Relaxed structures: F-43m YPtSb(100) on Fm-3m NaF(100)

2 cells of YPtSb(100) on 4 of NaF(100), with [001] along [011]; the film is strained by −2.1% and −2.1% in the plane and +2.1% along its normal. The learned potential PET-MAD placed the film on the substrate, for up to three pairs of terminations. DFT then relaxed up to 6 Å on each side of the interface, with the rest of the substrate held and the rest of the film rigid, and the same atoms of each slab alone.

The interface (32 F, 32 Na, 14 Pt, 14 Sb and 14 Y atoms), relaxed in r2SCAN+rVV10:
106
Lattice="6.4288 0 0 0 6.4288 0 0 0 56" pbc="T T F"
F 0.002 3.213 7.545
F 3.216 3.213 7.545
F 0.002 6.427 7.545
F 3.216 6.427 7.545
Na 1.608 1.605 7.581
Na 4.822 1.605 7.581
Na 1.608 4.819 7.581
Na 4.822 4.819 7.581
Na 0.006 0.003 9.856
Na 3.22 0.003 9.856
F 1.615 1.611 9.862
F 4.829 1.611 9.862
Na 0.006 3.217 9.856
Na 3.22 3.217 9.856
F 1.615 4.825 9.862
F 4.829 4.825 9.862
F 0 0 12.15
F 3.214 0 12.15
Na 1.607 1.607 12.15
Na 4.822 1.607 12.15
F 0 3.214 12.15
F 3.214 3.214 12.15
Na 1.607 4.822 12.15
Na 4.822 4.822 12.15
Na 0 0 14.423
Na 3.214 0 14.423
F 1.607 1.607 14.423
F 4.822 1.607 14.423
Na 0 3.214 14.423
Na 3.214 3.214 14.423
F 1.607 4.822 14.423
F 4.822 4.822 14.423
F 0 0 16.696
F 3.214 0 16.696
Na 1.607 1.607 16.696
Na 4.822 1.607 16.696
F 0 3.214 16.696
F 3.214 3.214 16.696
Na 1.607 4.822 16.696
Na 4.822 4.822 16.696
Na 0.005 0 18.997
F 1.607 1.613 18.984
F 4.821 1.61 18.954
Na 0.002 3.219 18.984
Na 3.211 3.223 18.997
F 1.603 4.821 19.006
F 4.824 4.824 18.984
Na 3.208 6.425 18.978
Na 4.822 1.615 21.171
F 3.234 0.026 21.253
F 6.403 0.04 21.316
Na 1.6 1.628 21.277
F 3.247 3.197 21.318
F 6.393 3.186 21.294
Na 1.586 4.809 21.322
Na 4.836 4.822 21.279
Na 3.209 0.003 23.483
F 1.609 1.652 23.466
F 4.856 4.839 23.47
F 1.563 4.793 23.554
Na 6.411 3.209 23.701
Na 3.189 3.296 23.812
Na 0.067 6.422 23.818
F 4.738 1.566 24.584
Pt 2.679 5.983 26.124
Y 4.512 1.378 26.919
Sb 1.119 1.302 27.189
Sb 4.428 4.417 27.186
Y 1.034 4.335 27.289
Pt 2.81 2.824 28.859
Pt 5.951 6.111 28.858
Y 1.167 1.244 30.51
Sb 4.38 1.253 30.484
Sb 1.157 4.459 30.519
Y 4.371 4.47 30.509
Pt 5.983 2.856 32.173
Pt 2.768 6.071 32.173
Sb 1.159 1.249 33.849
Y 4.374 1.25 33.849
Y 1.159 4.464 33.849
Sb 4.373 4.464 33.849
Pt 2.768 2.856 35.526
Pt 5.983 6.071 35.526
Y 1.159 1.25 37.202
Sb 4.373 1.249 37.202
Sb 1.159 4.464 37.202
Y 4.374 4.464 37.202
Pt 5.983 2.856 38.88
Pt 2.768 6.071 38.88
Sb 1.159 1.249 40.556
Y 4.374 1.25 40.556
Y 1.159 4.464 40.556
Sb 4.373 4.464 40.556
Pt 2.768 2.856 42.233
Pt 5.983 6.071 42.233
Y 1.162 1.25 43.887
Sb 4.374 1.249 43.889
Sb 1.161 4.462 43.89
Y 4.375 4.463 43.888
Pt 5.981 2.853 45.563
Pt 2.767 6.07 45.564
Y 4.304 1.318 47.23
Y 1.229 4.392 47.225
Sb 1.203 1.292 47.269
Sb 4.327 4.413 47.266
Pt 5.978 6.066 48.469

The strained slab of F-43m YPtSb(100) alone (14 Pt, 14 Sb and 14 Y atoms), relaxed in r2SCAN+rVV10:
42
Lattice="6.4288 0 0 0 6.4288 0 0 0 35.84" pbc="T T F"
Pt 2.748 6.074 6.684
Sb 1.092 1.302 7.848
Sb 4.406 4.417 7.848
Y 4.44 1.336 7.901
Y 1.058 4.383 7.901
Pt 2.748 2.859 9.586
Pt 5.963 6.074 9.586
Y 1.147 1.246 11.221
Sb 4.36 1.256 11.224
Sb 1.137 4.461 11.223
Y 4.35 4.472 11.221
Pt 5.963 2.858 12.889
Pt 2.748 6.072 12.889
Sb 1.139 1.251 14.565
Y 4.354 1.251 14.565
Y 1.139 4.466 14.565
Sb 4.353 4.465 14.565
Pt 2.748 2.858 16.243
Pt 5.963 6.072 16.243
Y 1.139 1.251 17.919
Sb 4.353 1.251 17.918
Sb 1.139 4.465 17.918
Y 4.354 4.466 17.919
Pt 5.963 2.858 19.596
Pt 2.748 6.072 19.596
Sb 1.139 1.251 21.272
Y 4.354 1.251 21.272
Y 1.139 4.466 21.272
Sb 4.353 4.465 21.272
Pt 2.748 2.858 22.95
Pt 5.963 6.072 22.95
Y 1.142 1.252 24.604
Sb 4.354 1.251 24.606
Sb 1.141 4.464 24.606
Y 4.355 4.465 24.605
Pt 5.961 2.855 26.28
Pt 2.747 6.072 26.28
Y 4.284 1.32 27.947
Y 1.209 4.394 27.941
Sb 1.183 1.294 27.985
Sb 4.307 4.415 27.983
Pt 5.958 6.068 29.186
